Relaxed structures from a DFT study of the Te vacancy at the coherent twin boundary on (111) in CdTe (F-43m)

They can include metastable forms and reference structures, such as a clean host or a free molecule. Learned potentials proposed many of the starting structures, and made any amorphous part.

A guest at one site (Cd120Te119), relaxed in r2SCAN:
239
Lattice="13.9106 -8.0313 0 0 16.0625 0 0 0 37.8799" pbc="T T T"
Te 11.592 -4.018 2.826
Te 4.634 -0.001 2.826
Te 9.273 -0.001 2.818
Te 2.316 4.013 2.826
Te 6.952 4.013 2.824
Te 11.592 4.016 2.826
Te -0.001 8.033 2.824
Te 4.636 8.03 2.818
Te 9.274 8.03 2.826
Te 2.317 12.047 2.826
Te 6.957 12.044 2.824
Te -0.001 16.061 2.826
Cd 6.955 -1.34 3.748
Cd 11.591 -1.339 3.748
Cd 9.272 2.675 3.748
Cd 2.318 6.692 3.748
Cd 6.953 6.692 3.748
Cd 4.636 10.706 3.748
Cd -0.001 2.675 3.759
Cd 4.634 2.675 3.757
Cd 11.592 6.692 3.758
Cd -0.001 10.709 3.758
Cd 9.274 10.706 3.758
Cd 2.316 14.723 3.759
Te 13.907 -5.359 6.607
Te 6.954 -1.341 6.594
Te 11.587 -1.34 6.594
Te 4.631 2.673 6.605
Te 9.269 2.672 6.594
Te 13.907 2.676 6.605
Te 2.316 6.692 6.594
Te 6.949 6.69 6.594
Te 11.59 6.69 6.606
Te 4.634 10.703 6.594
Te 9.272 10.704 6.605
Te 2.313 14.722 6.607
Cd 9.271 -2.679 7.527
Cd 13.907 -2.676 7.515
Cd 2.315 1.335 7.54
Cd 6.953 1.334 7.526
Cd 11.587 1.335 7.526
Cd 9.267 5.349 7.515
Cd 4.632 5.352 7.526
Cd 13.907 5.351 7.54
Cd 2.316 9.367 7.527
Cd 6.951 9.365 7.526
Cd 11.589 9.366 7.54
Cd 4.637 13.38 7.516
Te 9.274 -2.676 10.384
Te 13.907 -2.657 10.374
Te 2.309 1.332 10.403
Te 6.953 1.329 10.383
Te 11.583 1.337 10.383
Te 9.25 5.339 10.374
Te 4.629 5.355 10.383
Te 13.907 5.358 10.403
Te 2.321 9.368 10.384
Te 6.95 9.361 10.383
Te 11.595 9.363 10.403
Te 4.653 13.37 10.374
Cd 13.907 -5.321 11.291
Cd 6.958 -1.343 11.318
Cd 11.586 -1.336 11.317
Cd 4.638 2.676 11.288
Cd 9.266 2.668 11.317
Cd 13.907 2.668 11.289
Cd 2.317 6.695 11.318
Cd 6.945 6.688 11.317
Cd 11.556 6.671 11.291
Cd 4.637 10.7 11.317
Cd 9.265 10.708 11.289
Cd 2.347 14.702 11.291
Te 4.671 2.696 14.149
Te -0.001 10.666 14.15
Te 9.237 10.727 14.149
Te 6.958 -1.341 14.171
Te 11.59 -1.335 14.17
Te -0.001 2.749 14.171
Te 9.269 2.672 14.17
Te 2.319 6.695 14.171
Te 6.95 6.689 14.17
Te 11.526 6.654 14.172
Te 4.64 10.703 14.17
Te 2.381 14.686 14.171
Cd 13.909 8.029 14.4
Cd 11.527 -4.007 15.084
Cd 4.676 0.049 15.084
Cd 9.273 -0.001 15.107
Cd 2.381 4.024 15.084
Cd 6.979 4.029 15.135
Cd 11.613 3.953 15.084
Cd -0.001 8 15.134
Cd 4.636 8.029 15.107
Cd 9.231 8.079 15.085
Cd 2.295 11.985 15.084
Cd 6.929 12.06 15.134
Te 11.618 -3.959 17.943
Te 4.68 -0.046 17.944
Te 11.533 4.004 17.944
Te 2.3 4.075 17.944
Te 9.234 7.984 17.945
Te 2.38 12.04 17.943
Te 6.976 -4.026 17.976
Te 9.275 -0.001 17.955
Te 6.939 4.006 17.976
Te 4.637 8.032 17.955
Te 0.002 8.053 17.976
Cd 9.269 -2.65 18.939
Cd 6.988 1.333 18.94
Cd 11.573 1.315 18.94
Cd 4.649 5.384 18.94
Cd 2.34 9.351 18.939
Cd 6.926 9.364 18.94
Cd 4.685 -2.704 18.996
Cd 9.229 5.328 18.996
Cd 0.002 5.409 18.996
Cd 11.013 -6.358 19.179
Cd 2.905 1.677 19.179
Cd 0.001 12.715 19.179
Te 11.613 -6.7 21.849
Te 4.68 -2.696 21.802
Te 9.292 -2.683 21.771
Te 2.307 1.332 21.849
Te 6.946 1.334 21.771
Te 11.598 1.357 21.771
Te 4.629 5.348 21.771
Te 9.241 5.335 21.802
Te 0.005 5.401 21.802
Te 2.322 9.389 21.771
Te 6.974 9.366 21.771
Te 0.004 13.408 21.848
Cd 9.261 -5.341 22.786
Cd 2.39 -1.375 22.77
Cd 6.993 -1.331 22.754
Cd 11.577 -1.31 22.754
Cd 9.266 2.649 22.754
Cd 4.659 2.69 22.786
Cd 0.004 2.758 22.77
Cd 2.344 6.722 22.754
Cd 6.927 6.7 22.754
Cd 11.529 6.656 22.772
Cd 0.005 10.691 22.786
Cd 4.654 10.681 22.754
Te 9.277 -5.347 25.596
Te 2.327 -1.335 25.584
Te 6.968 -1.333 25.575
Te 11.596 -1.329 25.575
Te 0.007 2.685 25.584
Te 4.646 2.684 25.596
Te 9.278 2.677 25.575
Te 2.328 6.702 25.575
Te 6.956 6.698 25.575
Te 11.596 6.696 25.585
Te 0.006 10.709 25.596
Te 4.646 10.708 25.575
Cd 6.954 -4.006 26.545
Cd 11.598 -4.001 26.543
Cd 0.007 0.005 26.54
Cd 4.652 0.001 26.543
Cd 2.326 4.03 26.543
Cd 6.969 4.025 26.544
Cd 11.591 4.015 26.543
Cd 0.007 8.027 26.545
Cd 9.271 8.032 26.543
Cd 2.333 12.046 26.543
Cd 9.28 0.005 26.55
Cd 4.643 8.036 26.55
Te 6.959 -4.01 29.373
Te 11.598 -4.01 29.371
Te 0.006 0.005 29.368
Te 4.643 0.004 29.371
Te 9.279 0.005 29.377
Te 2.324 4.021 29.371
Te 6.963 4.021 29.372
Te 11.597 4.02 29.371
Te 0.006 8.033 29.373
Te 4.643 8.036 29.377
Te 9.279 8.035 29.371
Te 2.325 12.051 29.371
Cd 9.279 -5.349 30.32
Cd 2.325 -1.334 30.321
Cd 6.96 -1.334 30.326
Cd 11.598 -1.335 30.326
Cd 0.006 2.682 30.321
Cd 4.644 2.682 30.32
Cd 9.28 2.682 30.326
Cd 2.324 6.697 30.326
Cd 6.962 6.697 30.326
Cd 11.598 6.697 30.321
Cd 0.006 10.712 30.32
Cd 4.642 10.713 30.326
Te 9.277 -5.352 33.148
Te 2.321 -1.336 33.149
Te 0.003 2.68 33.149
Te 4.64 2.68 33.148
Te 11.596 6.696 33.149
Te 0.003 10.711 33.148
Te 6.958 -1.336 33.153
Te 11.596 -1.336 33.153
Te 9.277 2.68 33.153
Te 2.321 6.695 33.153
Te 6.959 6.695 33.153
Te 4.64 10.711 33.153
Cd 11.595 -6.69 34.093
Cd 4.639 -2.674 34.095
Cd 9.277 -2.676 34.093
Cd 2.322 1.341 34.093
Cd 6.957 1.342 34.093
Cd 11.596 1.342 34.093
Cd 0.003 5.356 34.095
Cd 4.64 5.356 34.093
Cd 9.278 5.357 34.095
Cd 2.321 9.373 34.093
Cd 6.96 9.373 34.093
Cd 0.003 13.388 34.093
Te 11.594 -6.692 36.927
Te 4.638 -2.676 36.929
Te 9.276 -2.678 36.927
Te 2.319 1.339 36.927
Te 6.955 1.339 36.927
Te 11.594 1.341 36.927
Te 0.001 5.355 36.929
Te 4.637 5.354 36.927
Te 9.275 5.355 36.929
Te 2.319 9.372 36.927
Te 6.958 9.37 36.927
Te 0.001 13.387 36.927
Cd 6.957 -4.015 37.864
Cd 11.594 -4.016 37.865
Cd 0.001 0.001 37.865
Cd 4.637 0.001 37.865
Cd 9.275 0.001 37.859
Cd 2.319 4.015 37.866
Cd 6.956 4.016 37.864
Cd 11.594 4.017 37.865
Cd 0.001 8.033 37.864
Cd 4.638 8.032 37.859
Cd 9.276 8.032 37.865
Cd 2.319 12.049 37.865
